Relaxed point defects in Bi3InO6 (R-3)

Each is one defect in a periodic cell, named by the atoms that it adds and removes. Nearby atoms may have rearranged, and its site needn't be the most stable one. Unless it was free, the lattice is the bulk crystal's, which may come from another functional.

Bi in place of one O atom (Bi19In6O35, charge +3), loosely relaxed in r2SCAN:
60
Lattice="5.1638 -8.9439 0 -5.1638 -8.9439 0 0 0 -10.7482" pbc="T T T"
In -5.107 -8.978 -10.685
O 1.753 -12.506 -10.073
O 0.738 -16.013 -9.977
O -0.556 -10.103 -10.013
O -1.42 -13.14 -9.912
O 3.543 -8.655 -9.351
Bi 0.877 -8.269 -9.303
Bi -2.607 -5.502 -9.207
Bi 1.452 -4.041 -9.202
O 0.633 -1.516 -9.23
In 0.013 -11.888 -8.883
Bi -0.931 -15.53 -8.591
Bi 3.597 -10.834 -8.588
Bi -2.58 -9.434 -8.56
O -1.052 -7.461 -8.573
O 1.548 -6.146 -8.545
O -0.793 -4.337 -8.467
O 0.571 -13.694 -7.829
O -1.804 -11.363 -7.789
O 1.292 -10.525 -7.796
In -0.202 -6.036 -7.194
O -0.245 -16.185 -6.64
O 3.911 -10.486 -6.502
O -3.103 -9.301 -6.427
O -1.903 -5.926 -5.863
Bi 0.857 -14.248 -5.796
O 0.534 -7.582 -5.829
O 0.897 -4.659 -5.844
Bi -2.373 -11.493 -5.7
Bi 1.532 -10.061 -5.734
In -5.078 -9.082 -5.564
Bi 2.205 -6.342 -5.162
O -1.068 -13.207 -5.04
O 1.678 -12.126 -4.966
Bi -0.896 -3.625 -5.012
O -0.635 -10.374 -4.896
Bi -1.695 -7.911 -4.904
O 3.467 -8.463 -4.275
O 0.38 -1.924 -4.304
O -3.904 -7.939 -4.007
In 0.014 -12.003 -3.565
Bi -0.489 -15.871 -3.218
O 1.833 -6.526 -3.022
O -0.4 -4.138 -2.862
O -1.272 -7.26 -2.749
O 0.724 -13.51 -2.166
Bi 2.458 -8.713 -2.17
Bi 0.756 -2.385 -2.23
O -1.652 -11.771 -2.111
O 1.104 -10.664 -2.125
In 0.134 -5.959 -1.741
Bi -3.105 -7.006 -1.639
Bi 2.415 -12.382 -1.362
O 4.204 -10.235 -1.335
Bi -0.89 -9.696 -1.333
Bi -1.638 -13.685 -1.162
O -3.103 -9.027 -0.842
O 0.688 -7.851 -0.717
O 1.319 -4.515 -0.617
O -1.776 -5.637 -0.539

Bi in place of one O atom (Bi19In6O35, charge +5), loosely relaxed in r2SCAN:
60
Lattice="5.1638 -8.9439 0 -5.1638 -8.9439 0 0 0 -10.7482" pbc="T T T"
Bi 2.28 -6.678 -10.699
In 0.048 -0.112 -10.673
O -1.339 -13.214 -10.201
O 1.813 -12.572 -10.025
O -0.433 -10.179 -10.004
O 3.417 -8.646 -9.563
O -4.166 -7.579 -9.389
Bi -2.478 -5.506 -9.308
Bi 1.543 -3.844 -9.307
O 0.571 -1.616 -9.28
In -0.02 -12.062 -8.917
Bi 0.683 -8.691 -8.868
O 1.626 -6.072 -8.758
Bi 3.576 -10.909 -8.605
Bi -2.704 -9.353 -8.5
O -0.703 -4.338 -8.496
Bi -0.666 -15.584 -8.369
O -1.098 -7.679 -8.107
O -1.89 -11.59 -7.876
O 0.724 -13.847 -7.82
O 1.23 -10.624 -7.814
In -0.013 -5.981 -7.188
O 3.891 -10.314 -6.584
O -0.34 -16.095 -6.378
O -3.179 -9.316 -6.431
O 0.982 -7.578 -6.109
O -1.689 -5.784 -5.789
O 1.088 -4.708 -5.825
Bi -2.339 -11.6 -5.74
Bi 1.722 -9.977 -5.741
Bi 0.967 -14.236 -5.624
In -5.089 -9.004 -5.386
O -0.645 -10.316 -5.1
Bi -1.628 -7.955 -5.12
Bi -0.847 -3.652 -5.07
Bi 2.401 -6.381 -4.989
O -0.907 -13.186 -4.904
O 1.885 -12.094 -4.911
O 3.342 -8.665 -4.331
O -3.724 -7.658 -4.282
O 0.534 -1.845 -4.292
In 0.152 -11.704 -3.695
O 1.572 -6.725 -2.991
O -0.618 -4.056 -2.905
O -1.443 -7.398 -2.817
O 1.036 -10.116 -2.436
Bi 2.671 -8.723 -2.367
Bi 0.828 -2.301 -2.263
O 0.744 -13.232 -2.231
O -1.517 -11.47 -2.224
Bi -3.462 -7.105 -2.218
In -0.125 -5.919 -1.945
Bi -1.339 -13.456 -1.57
O 4.256 -10.221 -1.457
Bi 2.546 -12.416 -1.354
Bi -0.839 -9.465 -1.31
O -3.487 -9.078 -1.323
O -1.971 -5.498 -0.793
O 1.289 -4.762 -0.661
O 0.457 -7.639 -0.423

Bi in place of one O atom (Bi19In6O35, charge -1), loosely relaxed in r2SCAN:
60
Lattice="5.1638 -8.9439 0 -5.1638 -8.9439 0 0 0 -10.7482" pbc="T T T"
O -1.464 -12.821 -10.185
O 1.825 -12.383 -10.228
O -0.563 -9.97 -9.999
O 3.376 -8.588 -9.781
O -4.207 -7.591 -9.576
Bi -2.516 -5.534 -9.437
Bi 1.624 -3.941 -9.296
O 0.724 -1.592 -9.329
Bi 0.846 -8.246 -9.206
Bi -0.935 -15.563 -9.108
In -0.01 -11.826 -8.995
Bi 3.509 -11.007 -8.708
O 1.525 -6.071 -8.656
Bi -2.701 -9.327 -8.572
O -0.921 -4.264 -8.638
O -1.053 -7.282 -8.405
O 0.617 -13.638 -7.982
O 1.397 -10.603 -7.958
O -1.776 -11.274 -7.827
In -0.123 -5.789 -7.188
O 3.722 -10.893 -6.528
O -3.287 -9.355 -6.464
Bi 3.451 -7.527 -6.473
O 0.732 -4.145 -6.153
Bi 0.863 -14.085 -5.897
Bi 1.762 -10.031 -5.789
O -1.839 -5.497 -5.825
Bi -2.464 -11.338 -5.736
O 0.544 -6.986 -5.469
O -0.959 -13.145 -5.125
In -5.004 -9.042 -5.059
O 1.577 -12.159 -5
Bi -1.501 -7.805 -4.929
Bi -0.988 -3.535 -4.945
O -0.863 -10.162 -4.673
Bi 2.031 -5.616 -4.602
O 0.779 -1.908 -4.206
O 3.289 -9.489 -4.073
O -3.69 -7.646 -4.106
In -0.097 -11.909 -3.586
O 0.16 -4.424 -3.076
O -1.192 -7.426 -2.826
O 2.004 -6.657 -2.653
O -1.946 -12.186 -2.463
O 0.552 -13.532 -2.217
O 0.977 -10.704 -2.133
Bi 2.767 -8.807 -2.128
Bi -3.535 -7.122 -2.063
Bi 1.012 -2.618 -2.129
O -0.486 -16.726 -1.704
In 0.1 -6.044 -1.676
Bi 2.423 -12.381 -1.531
Bi -0.85 -9.501 -1.35
Bi -1.531 -13.969 -1.31
O 4.091 -10.65 -1.199
O -3.214 -9.14 -1.193
O -1.741 -5.451 -0.715
O 1.328 -4.573 -0.599
O 0.359 -7.824 -0.535
In 0.054 -0.213 -0.083

Bi in place of one O atom (Bi19In6O35, charge -3), loosely relaxed in r2SCAN:
60
Lattice="5.1638 -8.9439 0 -5.1638 -8.9439 0 0 0 -10.7482" pbc="T T T"
O -1.371 -13.184 -10.174
O -0.436 -10.081 -10.169
O 1.576 -12.688 -10.128
Bi 0.947 -8.356 -9.385
Bi 1.634 -4.083 -9.323
O 0.658 -1.522 -9.318
Bi -2.572 -5.465 -9.202
In -0.053 -11.919 -8.974
O -4.016 -7.427 -8.999
Bi 3.666 -10.799 -8.654
Bi -2.771 -9.163 -8.666
O -0.664 -4.374 -8.564
Bi -0.871 -15.718 -8.463
O -0.845 -7.56 -8.452
O 1.711 -6.122 -8.505
O 3.334 -8.672 -8.229
O 1.197 -10.465 -7.984
O -1.851 -11.603 -7.85
O 0.686 -13.588 -7.709
In -0.059 -5.952 -7.219
O -3.326 -9.319 -6.545
O -0.333 -15.953 -6.354
O 3.897 -10.491 -6.305
O -1.918 -5.91 -6.062
Bi 1.647 -9.892 -5.945
O 0.978 -4.464 -5.939
Bi -2.379 -11.445 -5.817
O 0.669 -7.37 -5.766
Bi 0.901 -14.171 -5.695
In -0.011 -17.86 -5.347
Bi 2.396 -6.21 -5.133
Bi -0.919 -3.483 -5.096
O -1.014 -13.126 -4.976
O 1.748 -11.925 -5.016
O -0.627 -10.291 -5.048
Bi -1.676 -7.861 -5.049
O 3.239 -8.325 -4.484
O 0.316 -1.84 -4.281
O -3.753 -7.831 -4.108
In 0.091 -11.787 -3.614
O 1.704 -6.15 -3.09
O -1.356 -7.142 -2.986
O -0.68 -4.091 -2.864
Bi 1.936 -8.405 -2.655
Bi 1.256 -2.987 -2.599
O 0.577 -13.523 -2.345
O -1.53 -11.437 -2.193
O 1.258 -10.665 -2.194
Bi -3.447 -6.939 -2.049
In -0.123 -5.866 -1.741
Bi -1.489 -13.774 -1.512
Bi -0.91 -9.456 -1.411
Bi 2.497 -12.283 -1.327
O -2.912 -8.781 -0.786
Bi 4.036 -7.742 -0.756
O 0.512 -7.619 -0.717
O 1.211 -4.55 -0.674
In 0.394 -1.128 -0.679
O -1.953 -5.68 -0.576
O 3.53 -10.759 -0.162

Bi in place of one O atom (Bi19In6O35, charge +2, atomic moments summing to 0.8 μB), loosely relaxed in r2SCAN:
60
Lattice="5.1638 -8.9439 0 -5.1638 -8.9439 0 0 0 -10.7482" pbc="T T T"
In -0.064 -0.165 -10.694
O 1.793 -12.427 -10.056
O -0.468 -10.1 -10.054
O -1.426 -13.117 -9.968
O 0.838 -16.298 -9.825
O 3.452 -8.692 -9.364
Bi 0.838 -8.262 -9.316
Bi -2.505 -5.412 -9.195
Bi 1.496 -4.033 -9.239
O 0.571 -1.519 -9.139
In 0.005 -11.875 -8.904
Bi -0.912 -15.574 -8.63
Bi -2.662 -9.42 -8.586
Bi 3.528 -10.826 -8.525
O -1.05 -7.392 -8.541
O 1.617 -6.111 -8.545
O -0.78 -4.326 -8.361
O 0.554 -13.689 -7.861
O -1.857 -11.386 -7.851
O 1.237 -10.487 -7.759
In -0.095 -6.048 -7.139
O -0.423 -16.16 -6.628
O 3.796 -10.354 -6.471
O -3.175 -9.318 -6.507
O 0.705 -7.61 -5.852
Bi 0.843 -14.203 -5.813
O -1.807 -5.867 -5.794
O 0.96 -4.678 -5.783
Bi -2.411 -11.491 -5.737
Bi 1.513 -10.027 -5.697
In 0.047 -0.111 -5.556
O -1.057 -13.214 -5.067
Bi 2.355 -6.373 -5.091
O 1.641 -12.169 -5.008
Bi -0.878 -3.678 -5.018
O -0.688 -10.377 -4.911
Bi -1.699 -7.881 -4.875
O 0.438 -1.908 -4.348
O 3.55 -8.373 -4.159
O -3.83 -7.967 -4.171
In 0.006 -11.993 -3.582
Bi -0.149 -15.801 -3.075
O 1.805 -6.515 -2.975
O -0.549 -4.176 -2.917
O -1.314 -7.28 -2.779
Bi 0.789 -2.357 -2.253
O 0.702 -13.489 -2.163
O -1.659 -11.776 -2.158
O 1.03 -10.534 -2.242
Bi 2.487 -8.602 -2.165
In 0.077 -5.929 -1.787
Bi 2.467 -12.389 -1.388
O 4.139 -10.365 -1.353
Bi -0.844 -9.694 -1.372
Bi -2.972 -7.233 -1.272
Bi -1.67 -13.694 -1.22
O -3.431 -9.425 -1.103
O 0.629 -7.809 -0.718
O 1.328 -4.528 -0.649
O -1.689 -5.341 -0.527

Bi in place of one O atom (Bi19In6O35, charge +4, atomic moments summing to 0.8 μB), loosely relaxed in r2SCAN:
60
Lattice="5.1638 -8.9439 0 -5.1638 -8.9439 0 0 0 -10.7482" pbc="T T T"
In -5.046 -9.002 -10.602
O 0.636 -15.942 -10.107
O 1.76 -12.487 -10.069
O -0.569 -10.096 -10.002
O -1.433 -13.15 -9.889
O 3.568 -8.668 -9.324
Bi 0.869 -8.273 -9.293
Bi -2.647 -5.493 -9.233
Bi 1.458 -4.055 -9.199
O 0.663 -1.554 -9.197
In 0.017 -11.889 -8.89
Bi -0.953 -15.546 -8.575
Bi 3.587 -10.858 -8.566
O -1.062 -7.476 -8.598
Bi -2.545 -9.472 -8.516
O 1.543 -6.159 -8.513
O -0.837 -4.351 -8.488
O 0.589 -13.696 -7.845
O -1.786 -11.398 -7.774
O 1.308 -10.531 -7.805
In -0.257 -6.037 -7.224
O -0.148 -16.227 -6.671
O 3.903 -10.52 -6.47
O -3.073 -9.394 -6.37
O -1.941 -5.953 -5.871
Bi 0.917 -14.255 -5.832
O 0.459 -7.595 -5.842
O 0.846 -4.686 -5.843
Bi -2.373 -11.536 -5.682
Bi 1.529 -10.075 -5.744
In 0.095 -0.17 -5.567
Bi 2.114 -6.357 -5.18
O 1.671 -12.137 -5.009
Bi -0.902 -3.613 -4.986
O -1.08 -13.34 -4.874
O -0.638 -10.417 -4.918
Bi -1.679 -7.929 -4.888
O 0.459 -1.954 -4.319
O 3.499 -8.501 -4.208
O -3.938 -7.886 -4.052
In 0.036 -11.991 -3.567
Bi -0.5 -15.79 -3.368
O 1.775 -6.558 -3.047
O -0.439 -4.09 -2.811
O -1.305 -7.257 -2.727
O 1.181 -10.516 -2.268
O 0.784 -13.452 -2.161
Bi 0.787 -2.359 -2.222
O -1.601 -11.744 -2.08
Bi 2.46 -8.727 -2.107
In 0.116 -5.949 -1.743
Bi -3.162 -6.979 -1.649
Bi 2.467 -12.379 -1.351
O 4.286 -10.095 -1.377
Bi -0.911 -9.649 -1.323
Bi -1.626 -13.657 -1.145
O -3.091 -8.997 -0.845
O 0.657 -7.838 -0.705
O -1.823 -5.566 -0.589
O 1.335 -4.522 -0.622

Bi in place of one O atom (Bi19In6O35, charge -2, atomic moments summing to 0.8 μB), loosely relaxed in r2SCAN:
60
Lattice="5.1638 -8.9439 0 -5.1638 -8.9439 0 0 0 -10.7482" pbc="T T T"
O -0.438 -10.088 -10.162
O -1.3 -13.232 -10.12
O 1.656 -12.6 -10.086
Bi 0.93 -8.358 -9.392
Bi 1.634 -4.095 -9.317
O 0.658 -1.541 -9.33
Bi -2.56 -5.464 -9.224
O -4.015 -7.426 -9.055
In -0.028 -11.906 -8.941
Bi 3.654 -10.756 -8.67
Bi -2.776 -9.158 -8.657
O -0.626 -4.419 -8.647
Bi -0.838 -15.68 -8.466
O -0.867 -7.559 -8.474
O 1.724 -6.121 -8.5
O 3.374 -8.648 -8.335
O 1.181 -10.401 -7.972
O -1.839 -11.62 -7.832
O 0.718 -13.588 -7.712
In -0.067 -5.962 -7.23
O -3.314 -9.296 -6.518
O -0.326 -15.947 -6.377
O 3.872 -10.46 -6.328
O -1.938 -5.923 -6.081
O 0.95 -4.444 -5.964
Bi 1.617 -9.889 -5.918
Bi -2.379 -11.457 -5.803
O 0.662 -7.37 -5.778
Bi 0.913 -14.187 -5.695
In -0.02 -17.847 -5.347
Bi 2.388 -6.178 -5.164
Bi -0.949 -3.452 -5.129
O 1.742 -11.932 -5.018
O -0.652 -10.309 -4.97
Bi -1.718 -7.866 -5.047
O -1.02 -13.145 -4.934
O 3.232 -8.288 -4.511
O 0.249 -1.82 -4.262
O -3.775 -7.784 -4.107
In 0.105 -11.836 -3.596
O 1.702 -6.145 -3.108
O -1.428 -7.128 -2.95
O -0.67 -4.111 -2.883
Bi 1.87 -8.413 -2.762
Bi 1.242 -3.032 -2.663
O 0.717 -13.486 -2.251
O 1.255 -10.669 -2.202
O -1.48 -11.626 -2.062
Bi -3.417 -6.959 -1.996
In -0.114 -5.876 -1.747
Bi -1.417 -13.758 -1.428
Bi -0.912 -9.511 -1.402
Bi 2.524 -12.198 -1.292
O -2.893 -8.817 -0.758
O 0.422 -7.698 -0.766
Bi 3.912 -7.887 -0.746
O 1.315 -4.596 -0.716
In 0.45 -1.169 -0.681
O -1.981 -5.688 -0.622
O 3.428 -10.451 -0.156

Bi in place of one In atom (Bi19In5O36, charge +2), loosely relaxed in r2SCAN:
60
Lattice="5.1638 -8.9439 0 -5.1638 -8.9439 0 0 0 -10.7482" pbc="T T T"
O 1.883 -12.244 -10.057
O -0.675 -10.141 -10.052
O -1.188 -13.418 -10.049
O -4.178 -7.443 -9.497
O 3.403 -8.793 -9.449
Bi 0.885 -8.213 -9.361
Bi -2.41 -5.602 -9.362
Bi 1.485 -4.068 -9.369
O 0.745 -1.569 -9.41
In 0.002 -11.923 -8.964
Bi -0.816 -15.486 -8.629
Bi 3.511 -10.832 -8.632
Bi -2.68 -9.431 -8.612
O -1.047 -7.283 -8.605
O 1.646 -6.192 -8.64
O -0.621 -4.4 -8.615
O 0.411 -13.73 -7.773
O -1.774 -11.359 -7.777
O 1.361 -10.645 -7.795
In -0.008 -5.964 -7.21
O -0.4 -16.119 -6.493
O 3.833 -10.188 -6.495
O -3.4 -9.455 -6.473
O 0.672 -7.521 -5.827
O -1.691 -5.761 -5.807
O 1.018 -4.602 -5.833
Bi 0.85 -14.189 -5.721
Bi -2.387 -11.531 -5.724
Bi 1.537 -10.052 -5.739
Bi 5.163 -8.941 -5.374
Bi -1.539 -7.833 -5.006
Bi 2.382 -6.357 -5.023
Bi -0.855 -3.702 -5.028
O -1.021 -13.284 -4.915
O 1.689 -12.123 -4.938
O -0.675 -10.365 -4.921
O 3.406 -8.421 -4.268
O -3.835 -7.688 -4.254
O 0.406 -1.763 -4.259
In 0.005 -11.923 -3.536
O 1.766 -6.529 -2.973
O -0.417 -4.159 -2.978
O -1.366 -7.246 -2.946
O 0.617 -13.487 -2.131
O -1.65 -11.694 -2.108
O 1.041 -10.604 -2.14
Bi 2.676 -8.454 -2.133
Bi -3.514 -7.053 -2.113
Bi 0.813 -2.399 -2.122
In -0.007 -5.963 -1.784
Bi -1.491 -13.82 -1.38
Bi 2.406 -12.283 -1.385
Bi -0.888 -9.674 -1.385
O -0.753 -16.314 -1.331
O 4.175 -10.44 -1.258
O -3.411 -9.099 -1.303
O 0.671 -7.745 -0.693
O -1.888 -5.642 -0.691
O 1.183 -4.468 -0.7
In 5.161 -8.944 0

Bi in place of one In atom (Bi19In5O36, charge +1, atomic moments summing to 0.9 μB), relaxed in r2SCAN:
60
Lattice="5.1638 -8.9439 0 -5.1638 -8.9439 0 0 0 -10.7482" pbc="T T T"
O -1.245 -13.362 -10.079
O 1.864 -12.31 -10.084
O -0.611 -10.122 -10.081
O -4.164 -7.468 -9.475
O 3.421 -8.773 -9.422
O 0.73 -1.567 -9.4
Bi 0.876 -8.235 -9.339
Bi -2.42 -5.584 -9.343
Bi 1.517 -4.067 -9.343
In 0.001 -11.921 -8.995
Bi 3.517 -10.852 -8.651
Bi -0.835 -15.488 -8.65
Bi -2.667 -9.417 -8.634
O -1.037 -7.294 -8.581
O 1.658 -6.184 -8.609
O -0.632 -4.398 -8.592
O 1.346 -10.628 -7.852
O 0.426 -13.718 -7.825
O -1.78 -11.382 -7.832
In -0.007 -5.962 -7.191
O -0.52 -16.03 -6.522
O 3.811 -10.338 -6.521
O -3.272 -9.406 -6.505
Bi 0.826 -14.199 -5.759
Bi -2.39 -11.504 -5.761
Bi 1.558 -10.066 -5.773
O 0.677 -7.513 -5.813
O -1.686 -5.77 -5.798
O 1.01 -4.598 -5.822
Bi 5.161 -8.942 -5.373
Bi -1.561 -7.819 -4.973
Bi 2.384 -6.38 -4.987
Bi -0.829 -3.688 -4.987
O -1.013 -13.288 -4.926
O 1.683 -12.116 -4.949
O -0.682 -10.373 -4.934
O 3.266 -8.481 -4.244
O -3.814 -7.547 -4.227
O 0.517 -1.855 -4.225
In 0.003 -11.924 -3.556
O -1.35 -7.258 -2.896
O 1.777 -6.502 -2.916
O -0.43 -4.168 -2.921
O 0.63 -13.488 -2.155
O 1.033 -10.592 -2.166
O -1.662 -11.701 -2.138
Bi 2.664 -8.469 -2.114
Bi -3.521 -7.035 -2.097
Bi 0.83 -2.395 -2.097
In -0.004 -5.965 -1.753
Bi -1.521 -13.821 -1.404
Bi 2.418 -12.301 -1.405
Bi -0.879 -9.651 -1.408
O -0.734 -16.318 -1.349
O 4.158 -10.414 -1.274
O -3.426 -9.114 -1.326
O 0.607 -7.764 -0.666
O -1.867 -5.576 -0.664
O 1.243 -4.525 -0.669
In 5.162 -8.942 0

In in place of one O atom (Bi18In7O35, charge +1), loosely relaxed in r2SCAN:
60
Lattice="5.1638 -8.9439 0 -5.1638 -8.9439 0 0 0 -10.7482" pbc="T T T"
In -4.978 -9.017 -10.572
O -1.334 -13.256 -10.022
O 1.803 -12.485 -10.014
O -0.733 -10.169 -9.998
O 0.802 -16.024 -9.898
Bi 0.936 -8.31 -9.437
Bi -2.556 -5.484 -9.296
O 0.79 -1.642 -9.26
O 3.704 -8.71 -9.201
Bi 1.527 -4.087 -9.233
In 0.033 -11.927 -8.902
O 1.586 -6.274 -8.682
Bi -0.842 -15.475 -8.59
Bi 3.639 -10.839 -8.561
O -0.664 -4.418 -8.533
Bi -2.519 -9.455 -8.435
O -0.836 -7.681 -8.395
O 1.388 -10.519 -7.877
O 0.603 -13.729 -7.836
O -1.713 -11.371 -7.71
In -0.036 -6.038 -7.195
O -0.022 -16.128 -6.666
O 3.968 -10.419 -6.492
O -3.138 -9.47 -6.325
O -1.782 -5.911 -5.932
O 1.099 -4.587 -5.938
Bi 1.657 -9.957 -5.757
Bi 0.959 -14.382 -5.74
O 0.7 -7.429 -5.714
Bi -2.327 -11.513 -5.628
In -5.054 -8.941 -5.435
Bi 2.398 -6.213 -5.015
Bi -0.862 -3.524 -5.043
O -0.935 -13.345 -4.902
O -0.52 -10.472 -4.94
Bi -1.528 -7.833 -4.897
O 1.976 -11.888 -4.726
O 3.447 -8.451 -4.392
O -3.806 -7.493 -4.248
O 0.39 -1.8 -4.224
In 0.127 -12.003 -3.56
O 1.718 -6.11 -2.982
O -1.411 -7.024 -2.898
O -0.613 -3.997 -2.873
Bi 1.34 -8.533 -2.635
In 4.071 -8.248 -2.322
O 0.795 -13.535 -2.192
O -1.677 -11.854 -2.21
Bi 0.796 -2.395 -2.173
Bi -3.514 -6.872 -2.11
O 0.919 -10.708 -1.926
In -0.093 -5.775 -1.747
Bi -1.643 -13.812 -1.331
Bi 2.464 -12.28 -1.346
O 4.301 -10.302 -1.252
Bi -1.191 -9.791 -1.316
O -3.367 -9.158 -1.238
O 0.322 -7.731 -0.768
O -1.864 -5.422 -0.593
O 1.328 -4.54 -0.612

In in place of one O atom (Bi18In7O35, charge +3), loosely relaxed in r2SCAN:
60
Lattice="5.1638 -8.9439 0 -5.1638 -8.9439 0 0 0 -10.7482" pbc="T T T"
In -0.01 -0.062 -10.676
O -1.226 -13.131 -10.234
O -0.737 -10.012 -10.054
O 1.925 -12.116 -10.004
O -3.998 -7.358 -9.747
Bi 0.776 -8.292 -9.433
Bi -0.648 -15.114 -9.26
O 3.414 -8.928 -9.251
Bi -2.321 -5.619 -9.293
Bi 1.521 -4.085 -9.342
O 0.694 -1.574 -9.32
In 0.003 -11.754 -8.994
O 1.781 -6.214 -8.687
Bi 3.5 -10.977 -8.49
Bi -2.708 -9.422 -8.529
O -0.998 -7.33 -8.54
O -0.519 -4.492 -8.517
O 0.382 -13.631 -7.975
O -1.794 -11.306 -7.811
O 1.339 -10.589 -7.703
In 3.384 -7.862 -7.276
In 0.146 -6.104 -7.158
O 3.744 -9.89 -6.466
O -3.295 -9.406 -6.32
O 1.311 -7.778 -6.283
Bi 0.831 -14.191 -5.89
O -1.619 -5.854 -5.794
Bi -2.454 -11.461 -5.735
O 0.997 -4.802 -5.674
Bi 1.494 -10.05 -5.639
In -5.071 -9.086 -5.05
O 1.635 -12.372 -5.017
Bi -0.83 -3.806 -4.972
O -0.962 -13.458 -4.882
O -0.718 -10.441 -4.931
Bi -1.759 -7.854 -4.91
Bi 2.541 -6.261 -4.816
O -3.806 -7.52 -4.265
O 0.6 -1.977 -4.208
O 3.554 -8.322 -4.055
In -0.006 -12.002 -3.559
O 1.711 -6.486 -2.867
O -0.565 -4.208 -2.921
O -1.466 -7.331 -2.814
O -1.826 -11.738 -2.346
O 0.967 -10.6 -2.213
O 0.615 -13.471 -2.082
Bi 2.719 -8.503 -2.064
Bi 0.81 -2.368 -2.083
Bi -3.574 -7.007 -2.006
In -0.08 -5.97 -1.762
Bi -1.679 -13.772 -1.528
Bi -0.936 -9.596 -1.472
Bi 2.375 -12.267 -1.367
O -3.535 -9.159 -1.407
O 4.097 -10.298 -1.319
O -0.88 -16.266 -1.026
O 0.384 -7.811 -0.714
O 1.253 -4.605 -0.659
O -1.919 -5.569 -0.636

In in place of one O atom (Bi18In7O35, charge +5), loosely relaxed in r2SCAN:
60
Lattice="5.1638 -8.9439 0 -5.1638 -8.9439 0 0 0 -10.7482" pbc="T T T"
In -5.109 -8.986 -10.675
O -1.018 -13.316 -10.202
O -0.694 -10.094 -10.193
O 2.075 -12.014 -9.88
Bi 0.562 -8.357 -9.666
O -4.005 -7.371 -9.651
O 0.693 -1.737 -9.381
O 3.456 -9.102 -9.322
Bi -2.341 -5.633 -9.34
Bi 1.57 -4.046 -9.332
Bi -0.659 -15.174 -9.186
In 0.113 -11.757 -8.946
O -0.426 -4.571 -8.657
O -1.037 -7.37 -8.577
Bi -2.733 -9.464 -8.513
Bi 3.601 -11.027 -8.392
O 1.899 -6.33 -8.432
O 0.481 -13.621 -7.938
O -1.69 -11.296 -7.825
O 1.42 -10.338 -7.623
In 2.654 -8.142 -7.585
In 0.115 -6.085 -7.161
O 3.857 -9.448 -6.512
O -3.25 -9.423 -6.363
O 1.13 -7.763 -6.088
Bi 0.911 -14.151 -5.86
O -1.627 -5.779 -5.853
Bi -2.365 -11.476 -5.73
O 1.036 -4.789 -5.665
Bi 1.474 -10.082 -5.468
O 1.673 -12.346 -5.027
In -5.042 -9.023 -5.027
Bi -1.749 -7.798 -4.984
Bi -0.755 -3.771 -4.957
O -0.947 -13.435 -4.851
O -0.638 -10.449 -4.86
Bi 2.585 -6.3 -4.84
O -3.784 -7.45 -4.34
O 0.686 -1.935 -4.225
O 3.657 -8.188 -3.899
In 0.035 -12.075 -3.488
O -1.493 -7.158 -2.928
O 1.776 -6.342 -2.915
O -0.583 -4.11 -2.889
O 1.078 -10.607 -2.251
O -1.751 -11.746 -2.247
O 0.805 -13.491 -2.088
Bi 0.871 -2.3 -2.101
Bi 2.727 -8.498 -1.996
Bi -3.487 -6.897 -2.046
In -0.064 -5.893 -1.827
Bi -1.018 -9.656 -1.626
Bi -1.656 -13.881 -1.489
O 4.192 -10.139 -1.429
O -3.414 -9.153 -1.359
Bi 2.445 -12.195 -1.322
O 0.252 -7.761 -0.864
O -1.956 -5.612 -0.692
O 4.107 -7.187 -0.643
O 1.381 -4.665 -0.627

In in place of one O atom (Bi18In7O35, charge -1), loosely relaxed in r2SCAN:
60
Lattice="5.1638 -8.9439 0 -5.1638 -8.9439 0 0 0 -10.7482" pbc="T T T"
In 0.049 -0.118 -10.704
O -1.477 -12.895 -10.097
O 1.88 -12.353 -10.108
O -0.589 -10.026 -10.125
Bi 0.829 -8.294 -9.382
O -3.973 -7.707 -9.437
Bi -2.362 -5.568 -9.354
O 0.818 -1.683 -9.439
Bi -0.381 -15.04 -9.328
O 3.528 -8.899 -9.336
Bi 1.563 -4.044 -9.241
In 0.015 -11.782 -8.979
Bi 3.493 -11.013 -8.621
Bi -2.659 -9.437 -8.553
O -0.982 -7.419 -8.467
O 1.632 -6.218 -8.524
O -0.723 -4.45 -8.451
O 0.65 -13.634 -7.969
O 1.389 -10.531 -7.99
O -1.717 -11.42 -7.719
In 3.531 -7.747 -7.407
In -0.012 -6.038 -7.103
O 3.819 -10.622 -6.474
O -3.28 -9.486 -6.438
Bi 1.813 -9.594 -5.91
O -1.791 -5.799 -5.826
Bi 0.888 -14.333 -5.745
Bi -2.462 -11.437 -5.679
O 0.982 -4.691 -5.717
O 0.515 -7.447 -5.477
In -5.147 -8.945 -5.348
Bi -0.981 -3.676 -5.003
O -0.977 -13.421 -4.886
Bi -1.608 -7.883 -4.899
Bi 2.373 -6.23 -4.867
O -0.84 -10.316 -4.769
O 1.75 -12.654 -4.719
O 3.235 -8.674 -4.166
O -3.979 -7.358 -4.177
O 0.516 -1.793 -4.232
In 0.027 -11.917 -3.628
O -0.504 -4.138 -2.908
O -1.335 -7.334 -2.844
O 1.864 -6.275 -2.815
O -1.828 -11.823 -2.358
O 0.992 -10.561 -2.202
Bi 0.83 -2.353 -2.183
O 0.555 -13.453 -2.084
Bi 2.734 -8.636 -2.103
Bi -3.668 -7.03 -2.078
In -0.016 -5.924 -1.772
Bi 2.395 -12.38 -1.456
Bi -0.89 -9.537 -1.486
O -0.654 -16.464 -1.364
Bi -1.653 -13.742 -1.402
O -3.475 -9.159 -1.438
O 4.075 -10.351 -1.333
O 0.342 -7.762 -0.692
O -1.808 -5.437 -0.672
O 1.251 -4.58 -0.559
